Relaxed structures from a DFT study of Au on Ag's site at the intrinsic stacking fault on (111) in Ag (Fm-3m)

They can include metastable forms, forms that only their symmetry keeps from distorting, and reference structures, such as a clean host or a free molecule. Many lattices were held, and may come from another functional. Learned potentials proposed many of the starting structures, and made any amorphous part.

A periodic cell with the fault and a point defect at one site (131 Ag and 1 Au atoms), relaxed in r2SCAN:
132
Lattice="8.7106 -5.0291 0 0 10.0582 0 0 0 26.1051" pbc="T T T"
Ag 5.807 -3.353 2.359
Ag 1.452 -0.838 2.359
Ag 4.355 -0.838 2.359
Ag 7.259 -0.838 2.359
Ag 0 1.676 2.359
Ag 2.903 1.676 2.359
Ag 5.807 1.676 2.359
Ag 1.452 4.191 2.359
Ag 4.355 4.191 2.359
Ag 7.259 4.191 2.359
Ag 0 6.705 2.359
Ag 2.903 6.705 2.359
Ag 7.259 -4.191 4.731
Ag 2.904 -1.676 4.731
Ag 5.808 -1.677 4.731
Ag 1.452 0.838 4.73
Ag 4.355 0.838 4.731
Ag 7.259 0.838 4.73
Ag 0 3.353 4.731
Ag 2.903 3.353 4.731
Ag 5.807 3.352 4.731
Ag 1.452 5.868 4.731
Ag 4.355 5.867 4.73
Ag 0 8.382 4.731
Ag 4.356 -2.515 7.102
Ag 7.26 -2.515 7.104
Ag 0 0 7.103
Ag 2.904 0 7.103
Ag 5.808 0 7.102
Ag 1.452 2.515 7.103
Ag 4.354 2.514 7.104
Ag 7.258 2.514 7.102
Ag 0 5.03 7.102
Ag 2.904 5.03 7.102
Ag 5.806 5.029 7.102
Ag 1.452 7.545 7.104
Ag 5.808 -3.354 9.475
Ag 8.71 -3.352 9.472
Ag 4.36 -0.841 9.471
Ag 7.261 -0.838 9.475
Ag 2.904 1.677 9.472
Ag 5.806 1.675 9.475
Ag 1.452 4.196 9.471
Ag 4.353 4.191 9.475
Ag 7.255 4.188 9.471
Ag -0.001 6.707 9.475
Ag 2.904 6.707 9.475
Ag 1.452 9.219 9.472
Au 1.452 0.838 11.849
Ag 2.906 -1.678 11.851
Ag 5.808 -1.677 11.851
Ag 4.357 0.837 11.851
Ag 7.259 0.838 11.851
Ag 0 3.355 11.851
Ag 2.904 3.355 11.851
Ag 5.806 3.352 11.851
Ag 8.708 3.352 11.851
Ag 1.452 5.868 11.851
Ag 4.355 5.867 11.851
Ag 7.257 5.866 11.851
Ag 5.808 -3.354 14.231
Ag 1.452 -0.838 14.233
Ag 4.359 -0.841 14.234
Ag 7.261 -0.838 14.231
Ag 0 1.676 14.233
Ag 2.904 1.676 14.233
Ag 5.806 1.675 14.231
Ag 1.452 4.196 14.234
Ag 4.354 4.191 14.231
Ag 7.255 4.189 14.234
Ag -0.001 6.707 14.231
Ag 2.904 6.707 14.231
Ag 7.26 -4.191 16.606
Ag 2.903 -1.676 16.606
Ag 5.808 -1.677 16.607
Ag 1.452 0.838 16.608
Ag 4.355 0.838 16.606
Ag 7.259 0.838 16.607
Ag 0 3.352 16.606
Ag 2.903 3.352 16.606
Ag 5.806 3.352 16.607
Ag 1.452 5.868 16.607
Ag 4.355 5.867 16.607
Ag 0 8.382 16.606
Ag 4.355 -2.514 18.978
Ag 7.259 -2.515 18.979
Ag 0 0 18.978
Ag 2.904 0 18.978
Ag 5.807 0 18.978
Ag 1.452 2.515 18.978
Ag 4.355 2.514 18.979
Ag 7.259 2.515 18.978
Ag 0 5.029 18.978
Ag 2.904 5.029 18.978
Ag 5.807 5.029 18.978
Ag 1.452 7.544 18.979
Ag 5.807 -3.353 21.35
Ag 1.452 -0.838 21.35
Ag 4.355 -0.838 21.35
Ag 7.259 -0.838 21.35
Ag 0 1.676 21.35
Ag 2.904 1.676 21.35
Ag 5.807 1.677 21.35
Ag 1.452 4.191 21.35
Ag 4.355 4.191 21.35
Ag 7.259 4.191 21.35
Ag 0 6.705 21.35
Ag 2.903 6.705 21.35
Ag 7.259 -4.191 23.721
Ag 2.903 -1.676 23.721
Ag 5.807 -1.676 23.721
Ag 1.452 0.838 23.721
Ag 4.355 0.838 23.721
Ag 7.259 0.838 23.721
Ag 0 3.353 23.721
Ag 2.903 3.353 23.721
Ag 5.807 3.353 23.721
Ag 1.452 5.867 23.721
Ag 4.355 5.867 23.721
Ag 0 8.382 23.721
Ag 4.355 -2.515 26.092
Ag 7.259 -2.515 26.092
Ag 0 0 26.092
Ag 2.904 0 26.092
Ag 5.807 0 26.092
Ag 1.452 2.515 26.092
Ag 4.355 2.515 26.092
Ag 7.259 2.515 26.092
Ag 0 5.029 26.092
Ag 2.903 5.029 26.092
Ag 5.807 5.029 26.092
Ag 1.452 7.544 26.092

A periodic cell with the fault and a point defect at one site (131 Ag and 1 Au atoms), relaxed in r2SCAN:
132
Lattice="8.7106 -5.0291 0 0 10.0582 0 0 0 26.1051" pbc="T T T"
Ag 5.807 -3.353 2.359
Ag 1.452 -0.838 2.359
Ag 4.355 -0.838 2.359
Ag 7.259 -0.839 2.359
Ag 0 1.676 2.359
Ag 2.904 1.676 2.359
Ag 5.807 1.676 2.359
Ag 1.452 4.191 2.359
Ag 4.355 4.191 2.359
Ag 7.258 4.191 2.359
Ag 0 6.705 2.359
Ag 2.904 6.706 2.359
Ag 7.258 -4.191 4.73
Ag 2.904 -1.675 4.732
Ag 5.808 -1.677 4.73
Ag 1.452 0.838 4.731
Ag 4.356 0.838 4.731
Ag 7.26 0.838 4.73
Ag 0.001 3.352 4.732
Ag 2.904 3.353 4.731
Ag 5.806 3.352 4.732
Ag 1.452 5.868 4.73
Ag 4.355 5.868 4.73
Ag -0.001 8.381 4.73
Ag 4.356 -2.513 7.103
Ag 7.26 -2.516 7.103
Ag 2.904 -0.001 7.101
Ag 5.811 -0.002 7.1
Ag 1.451 2.515 7.101
Ag 4.356 2.515 7.101
Ag 7.258 2.513 7.103
Ag 0.002 5.029 7.103
Ag 2.904 5.034 7.1
Ag 5.805 5.029 7.103
Ag 8.707 5.027 7.1
Ag 1.451 7.545 7.103
Ag 5.807 -3.353 9.475
Ag 8.708 -3.353 9.475
Ag 4.357 -0.84 9.475
Ag 7.259 -0.838 9.475
Au 2.904 1.676 9.474
Ag 5.81 1.676 9.475
Ag 1.451 4.193 9.475
Ag 4.357 4.193 9.475
Ag 7.259 4.191 9.475
Ag 0 6.705 9.475
Ag 2.904 6.705 9.475
Ag 1.45 9.218 9.475
Ag 7.26 -4.19 11.851
Ag 5.806 -1.676 11.851
Ag 8.707 -1.674 11.854
Ag 1.452 0.838 11.852
Ag 4.355 0.838 11.852
Ag 7.258 0.839 11.851
Ag 2.904 3.353 11.852
Ag 5.811 3.355 11.854
Ag 1.451 5.866 11.851
Ag 4.356 5.866 11.851
Ag 0.001 8.382 11.851
Ag 2.904 8.377 11.854
Ag 5.807 -3.353 14.231
Ag 1.452 -0.837 14.23
Ag 4.355 -0.837 14.23
Ag 7.259 -0.838 14.232
Ag 0.001 1.676 14.23
Ag 2.904 1.676 14.232
Ag 5.806 1.676 14.23
Ag 1.452 4.19 14.23
Ag 4.355 4.19 14.23
Ag 7.259 4.191 14.232
Ag 0 6.705 14.231
Ag 2.904 6.705 14.232
Ag 7.259 -4.191 16.606
Ag 2.904 -1.676 16.606
Ag 5.807 -1.676 16.606
Ag 1.452 0.838 16.606
Ag 4.355 0.838 16.606
Ag 7.259 0.838 16.606
Ag 0 3.353 16.606
Ag 2.904 3.353 16.606
Ag 5.807 3.353 16.606
Ag 1.452 5.867 16.606
Ag 4.355 5.867 16.606
Ag 0 8.382 16.606
Ag 4.355 -2.515 18.978
Ag 7.259 -2.514 18.978
Ag 0 0 18.978
Ag 2.904 0 18.978
Ag 5.807 0 18.978
Ag 1.452 2.515 18.978
Ag 4.355 2.515 18.978
Ag 7.259 2.515 18.978
Ag 0 5.029 18.978
Ag 2.904 5.029 18.978
Ag 5.807 5.029 18.978
Ag 1.452 7.544 18.978
Ag 5.807 -3.353 21.35
Ag 1.452 -0.838 21.35
Ag 4.355 -0.838 21.35
Ag 7.259 -0.838 21.35
Ag 0 1.676 21.35
Ag 2.904 1.676 21.35
Ag 5.807 1.676 21.35
Ag 1.452 4.191 21.35
Ag 4.355 4.191 21.35
Ag 7.259 4.191 21.35
Ag 0 6.705 21.35
Ag 2.904 6.705 21.35
Ag 7.259 -4.191 23.721
Ag 2.904 -1.676 23.721
Ag 5.807 -1.676 23.721
Ag 1.452 0.838 23.721
Ag 4.355 0.838 23.721
Ag 7.259 0.838 23.721
Ag 0 3.353 23.721
Ag 2.904 3.353 23.721
Ag 5.807 3.353 23.721
Ag 1.452 5.867 23.721
Ag 4.355 5.867 23.721
Ag 0 8.382 23.721
Ag 4.355 -2.515 26.092
Ag 7.259 -2.514 26.092
Ag 0 0 26.092
Ag 2.904 0 26.092
Ag 5.807 0 26.092
Ag 1.452 2.515 26.092
Ag 4.355 2.515 26.092
Ag 7.259 2.515 26.092
Ag 0 5.029 26.092
Ag 2.904 5.029 26.092
Ag 5.807 5.029 26.092
Ag 1.452 7.544 26.092

A periodic cell with the fault and a point defect at one site (131 Ag and 1 Au atoms), relaxed in r2SCAN:
132
Lattice="8.7106 -5.0291 0 0 10.0582 0 0 0 26.1051" pbc="T T T"
Ag 5.808 -3.354 2.36
Ag 1.452 -0.838 2.359
Ag 4.356 -0.839 2.358
Ag 7.259 -0.837 2.358
Ag 0 1.677 2.359
Ag 2.902 1.676 2.36
Ag 5.807 1.676 2.358
Ag 1.452 4.192 2.358
Ag 4.355 4.191 2.358
Ag 7.259 4.191 2.359
Ag 0 6.707 2.36
Ag 2.904 6.705 2.358
Ag 7.258 -4.19 4.729
Ag 2.908 -1.679 4.728
Ag 5.809 -1.676 4.73
Ag 1.453 0.839 4.729
Ag 4.354 0.837 4.73
Ag 7.258 0.84 4.73
Ag 0 3.357 4.728
Ag 2.902 3.353 4.73
Ag 5.803 3.35 4.728
Ag 1.453 5.869 4.73
Ag 4.356 5.866 4.73
Ag 0 8.381 4.729
Ag 4.355 -2.515 7.103
Ag 7.258 -2.512 7.103
Au 0 0 7.103
Ag 2.906 0 7.103
Ag 5.807 0 7.103
Ag 1.453 2.517 7.103
Ag 4.355 2.515 7.103
Ag 7.258 2.512 7.103
Ag 0 5.029 7.103
Ag 2.904 5.029 7.103
Ag 5.805 5.029 7.103
Ag 1.453 7.541 7.103
Ag 5.803 -3.35 9.479
Ag 1.453 -0.839 9.477
Ag 4.354 -0.837 9.476
Ag 7.258 -0.84 9.476
Ag 0 1.677 9.477
Ag 2.908 1.679 9.479
Ag 5.809 1.676 9.476
Ag 1.453 4.189 9.476
Ag 4.356 4.192 9.476
Ag 7.258 4.19 9.477
Ag 0 6.701 9.479
Ag 2.902 6.705 9.476
Ag 2.902 -1.676 11.849
Ag 0 3.351 11.849
Ag 5.808 3.354 11.849
Ag 7.259 -4.191 11.851
Ag 5.806 -1.676 11.852
Ag 1.452 0.838 11.851
Ag 4.356 0.839 11.852
Ag 7.259 0.837 11.852
Ag 2.904 3.353 11.852
Ag 1.452 5.866 11.852
Ag 4.355 5.868 11.852
Ag 0 8.381 11.851
Ag 5.807 -3.353 14.231
Ag 1.452 -0.838 14.23
Ag 4.355 -0.838 14.23
Ag 7.259 -0.838 14.23
Ag 0 1.676 14.23
Ag 2.903 1.676 14.231
Ag 5.807 1.677 14.23
Ag 1.452 4.191 14.23
Ag 4.356 4.191 14.23
Ag 7.259 4.191 14.23
Ag 0 6.706 14.231
Ag 2.903 6.706 14.23
Ag 7.259 -4.191 16.606
Ag 2.903 -1.676 16.606
Ag 5.807 -1.676 16.606
Ag 1.452 0.838 16.606
Ag 4.355 0.838 16.606
Ag 7.259 0.838 16.606
Ag 0 3.353 16.606
Ag 2.904 3.353 16.606
Ag 5.807 3.353 16.606
Ag 1.452 5.867 16.606
Ag 4.355 5.867 16.606
Ag 0 8.382 16.606
Ag 4.355 -2.514 18.978
Ag 7.259 -2.515 18.978
Ag 0 0 18.978
Ag 2.903 0 18.978
Ag 5.807 0 18.978
Ag 1.452 2.514 18.978
Ag 4.355 2.515 18.978
Ag 7.259 2.515 18.978
Ag 0 5.029 18.978
Ag 2.904 5.029 18.978
Ag 5.807 5.029 18.978
Ag 1.452 7.544 18.978
Ag 5.807 -3.353 21.35
Ag 1.452 -0.838 21.35
Ag 4.355 -0.838 21.349
Ag 7.259 -0.838 21.349
Ag 0 1.677 21.35
Ag 2.904 1.676 21.35
Ag 5.807 1.676 21.349
Ag 1.452 4.191 21.349
Ag 4.355 4.191 21.349
Ag 7.259 4.191 21.35
Ag 0 6.706 21.35
Ag 2.904 6.706 21.349
Ag 7.259 -4.191 23.721
Ag 2.903 -1.676 23.721
Ag 5.807 -1.676 23.721
Ag 1.452 0.838 23.721
Ag 4.355 0.838 23.721
Ag 7.259 0.838 23.721
Ag 0 3.353 23.721
Ag 2.904 3.353 23.721
Ag 5.807 3.353 23.721
Ag 1.452 5.867 23.721
Ag 4.355 5.867 23.721
Ag 0 8.382 23.721
Ag 4.356 -2.515 26.093
Ag 7.259 -2.515 26.092
Ag 0 0 26.092
Ag 2.903 0 26.092
Ag 5.807 0 26.092
Ag 1.452 2.514 26.092
Ag 4.355 2.514 26.093
Ag 7.259 2.515 26.092
Ag 0 5.03 26.093
Ag 2.904 5.029 26.092
Ag 5.807 5.029 26.092
Ag 1.452 7.544 26.092

A periodic cell with the fault and a point defect at one site (131 Ag and 1 Au atoms), relaxed in r2SCAN:
132
Lattice="8.7106 -5.0291 0 0 10.0582 0 0 0 26.1051" pbc="T T T"
Ag 5.807 -3.353 2.359
Ag 8.708 -3.353 2.359
Ag 4.357 -0.84 2.359
Ag 7.259 -0.838 2.359
Au 2.904 1.676 2.359
Ag 5.81 1.676 2.359
Ag 1.451 4.193 2.359
Ag 4.357 4.193 2.359
Ag 7.259 4.191 2.359
Ag 0 6.705 2.359
Ag 2.904 6.705 2.359
Ag 1.451 9.218 2.359
Ag 7.26 -4.189 4.731
Ag 5.805 -1.676 4.731
Ag 8.707 -1.674 4.734
Ag 1.451 0.838 4.733
Ag 4.356 0.838 4.733
Ag 7.258 0.84 4.731
Ag 2.904 3.354 4.733
Ag 5.811 3.355 4.734
Ag 1.451 5.866 4.731
Ag 4.356 5.866 4.731
Ag 0.002 8.382 4.731
Ag 2.904 8.377 4.734
Ag 4.355 -2.515 7.104
Ag 7.258 -2.514 7.104
Ag 0.001 0.001 7.102
Ag 2.904 0 7.103
Ag 5.806 0.001 7.102
Ag 1.452 2.515 7.103
Ag 4.355 2.515 7.103
Ag 7.26 2.515 7.104
Ag -0.001 5.029 7.104
Ag 2.904 5.028 7.102
Ag 5.808 5.029 7.104
Ag 1.452 7.543 7.104
Ag 5.807 -3.353 9.475
Ag 1.452 -0.838 9.475
Ag 4.355 -0.838 9.475
Ag 7.258 -0.838 9.475
Ag 0 1.676 9.475
Ag 2.904 1.676 9.475
Ag 5.807 1.676 9.475
Ag 1.452 4.191 9.475
Ag 4.355 4.191 9.475
Ag 7.259 4.191 9.475
Ag 0 6.705 9.475
Ag 2.904 6.705 9.475
Ag 7.259 -4.191 11.851
Ag 2.904 -1.676 11.85
Ag 5.807 -1.676 11.851
Ag 1.452 0.838 11.851
Ag 4.355 0.838 11.851
Ag 7.259 0.838 11.851
Ag 0 3.353 11.85
Ag 2.904 3.353 11.851
Ag 5.807 3.353 11.85
Ag 1.452 5.867 11.851
Ag 4.355 5.867 11.851
Ag 0 8.382 11.851
Ag 5.807 -3.353 14.23
Ag 1.452 -0.838 14.23
Ag 4.355 -0.838 14.23
Ag 7.259 -0.838 14.23
Ag 0 1.676 14.23
Ag 2.904 1.676 14.23
Ag 5.807 1.676 14.23
Ag 1.452 4.191 14.23
Ag 4.355 4.191 14.23
Ag 7.259 4.191 14.23
Ag 0 6.705 14.23
Ag 2.904 6.705 14.23
Ag 7.259 -4.191 16.606
Ag 2.904 -1.676 16.606
Ag 5.807 -1.676 16.606
Ag 1.452 0.838 16.606
Ag 4.355 0.838 16.606
Ag 7.259 0.838 16.606
Ag 0 3.353 16.606
Ag 2.904 3.353 16.606
Ag 5.807 3.353 16.606
Ag 1.452 5.867 16.606
Ag 4.355 5.867 16.606
Ag 0 8.382 16.606
Ag 4.355 -2.515 18.978
Ag 7.259 -2.514 18.978
Ag 0 0 18.978
Ag 2.904 0 18.978
Ag 5.807 0 18.978
Ag 1.452 2.515 18.978
Ag 4.355 2.515 18.978
Ag 7.259 2.515 18.978
Ag 0 5.029 18.978
Ag 2.904 5.029 18.978
Ag 5.807 5.029 18.978
Ag 1.452 7.544 18.978
Ag 5.807 -3.353 21.349
Ag 1.452 -0.838 21.349
Ag 4.355 -0.838 21.349
Ag 7.259 -0.839 21.35
Ag 0 1.676 21.349
Ag 2.904 1.676 21.349
Ag 5.807 1.676 21.349
Ag 1.452 4.191 21.349
Ag 4.355 4.191 21.349
Ag 7.258 4.191 21.35
Ag 0 6.705 21.349
Ag 2.904 6.706 21.35
Ag 7.258 -4.191 23.72
Ag 2.904 -1.675 23.722
Ag 5.808 -1.677 23.72
Ag 1.452 0.838 23.721
Ag 4.355 0.838 23.721
Ag 7.26 0.838 23.72
Ag 0.001 3.352 23.722
Ag 2.904 3.353 23.721
Ag 5.806 3.352 23.722
Ag 1.452 5.868 23.72
Ag 4.355 5.868 23.72
Ag -0.001 8.381 23.72
Ag 4.356 -2.513 26.092
Ag 7.26 -2.516 26.092
Ag 2.904 -0.001 26.091
Ag 5.811 -0.002 26.089
Ag 1.451 2.515 26.091
Ag 4.356 2.515 26.091
Ag 7.258 2.513 26.092
Ag 0.002 5.029 26.092
Ag 2.904 5.034 26.089
Ag 5.805 5.029 26.092
Ag 8.707 5.027 26.089
Ag 1.451 7.545 26.092

A periodic cell with the fault and a point defect at one site (131 Ag and 1 Au atoms), relaxed in r2SCAN:
132
Lattice="8.7106 -5.0291 0 0 10.0582 0 0 0 26.1051" pbc="T T T"
Ag 5.803 -3.35 2.363
Ag 1.453 -0.839 2.361
Ag 4.354 -0.837 2.36
Ag 7.258 -0.84 2.36
Ag 0 1.677 2.361
Ag 2.908 1.679 2.363
Ag 5.809 1.676 2.36
Ag 1.453 4.189 2.36
Ag 4.356 4.192 2.36
Ag 7.258 4.19 2.361
Ag 0 6.701 2.363
Ag 2.902 6.705 2.36
Ag 7.259 -4.191 4.731
Ag 2.902 -1.676 4.73
Ag 5.807 -1.676 4.732
Ag 1.452 0.838 4.731
Ag 4.356 0.839 4.732
Ag 7.259 0.837 4.732
Ag 0 3.351 4.73
Ag 2.904 3.353 4.732
Ag 5.808 3.354 4.73
Ag 1.452 5.867 4.732
Ag 4.355 5.868 4.732
Ag 0 8.382 4.731
Ag 4.355 -2.514 7.103
Ag 7.259 -2.515 7.103
Ag 0 0 7.103
Ag 2.903 0 7.103
Ag 5.807 0 7.103
Ag 1.452 2.514 7.103
Ag 4.356 2.515 7.103
Ag 7.259 2.515 7.103
Ag 0 5.028 7.103
Ag 2.904 5.029 7.103
Ag 5.807 5.029 7.103
Ag 1.452 7.544 7.103
Ag 5.807 -3.353 9.475
Ag 1.452 -0.838 9.475
Ag 4.355 -0.838 9.475
Ag 7.259 -0.838 9.475
Ag 0 1.676 9.475
Ag 2.903 1.676 9.475
Ag 5.807 1.676 9.475
Ag 1.452 4.191 9.475
Ag 4.355 4.191 9.475
Ag 7.259 4.191 9.475
Ag 0 6.706 9.475
Ag 2.904 6.705 9.475
Ag 7.259 -4.191 11.85
Ag 2.903 -1.676 11.85
Ag 5.807 -1.676 11.85
Ag 1.452 0.838 11.85
Ag 4.355 0.838 11.85
Ag 7.259 0.838 11.85
Ag 0 3.353 11.85
Ag 2.904 3.353 11.85
Ag 5.807 3.353 11.85
Ag 1.452 5.867 11.85
Ag 4.355 5.867 11.85
Ag 0 8.382 11.85
Ag 5.807 -3.353 14.23
Ag 1.452 -0.838 14.23
Ag 4.355 -0.838 14.23
Ag 7.259 -0.838 14.23
Ag 0 1.676 14.23
Ag 2.903 1.676 14.23
Ag 5.807 1.676 14.23
Ag 1.452 4.191 14.23
Ag 4.355 4.191 14.23
Ag 7.259 4.191 14.23
Ag 0 6.706 14.23
Ag 2.904 6.706 14.23
Ag 7.259 -4.191 16.606
Ag 2.903 -1.676 16.606
Ag 5.807 -1.676 16.606
Ag 1.452 0.838 16.606
Ag 4.355 0.838 16.606
Ag 7.259 0.838 16.606
Ag 0 3.353 16.606
Ag 2.904 3.353 16.606
Ag 5.807 3.353 16.606
Ag 1.452 5.867 16.606
Ag 4.355 5.867 16.606
Ag 0 8.382 16.606
Ag 4.356 -2.515 18.978
Ag 7.259 -2.515 18.977
Ag 0 0 18.977
Ag 2.903 0 18.977
Ag 5.807 0 18.977
Ag 1.452 2.514 18.977
Ag 4.355 2.514 18.978
Ag 7.259 2.515 18.977
Ag 0 5.03 18.978
Ag 2.904 5.029 18.977
Ag 5.807 5.029 18.977
Ag 1.452 7.544 18.977
Ag 1.452 -0.838 21.35
Ag 4.356 -0.839 21.348
Ag 7.259 -0.837 21.348
Ag 0 1.677 21.35
Ag 5.807 1.676 21.348
Ag 1.452 4.192 21.348
Ag 4.355 4.191 21.348
Ag 7.259 4.191 21.35
Ag 2.904 6.705 21.348
Ag 5.808 -3.354 21.351
Ag 2.902 1.676 21.351
Ag 0 6.707 21.351
Ag 7.258 -4.19 23.72
Ag 2.908 -1.679 23.718
Ag 5.809 -1.676 23.721
Ag 1.453 0.839 23.72
Ag 4.354 0.837 23.721
Ag 7.258 0.84 23.721
Ag 0 3.357 23.718
Ag 2.902 3.353 23.721
Ag 5.803 3.35 23.718
Ag 1.453 5.869 23.721
Ag 4.356 5.866 23.721
Ag 0 8.381 23.72
Ag 4.355 -2.515 26.093
Ag 7.258 -2.512 26.093
Au 0 0 26.093
Ag 2.906 0 26.093
Ag 5.807 0 26.093
Ag 1.453 2.517 26.093
Ag 4.355 2.515 26.093
Ag 7.258 2.512 26.093
Ag 0 5.029 26.093
Ag 2.904 5.029 26.093
Ag 5.805 5.029 26.093
Ag 1.453 7.541 26.093
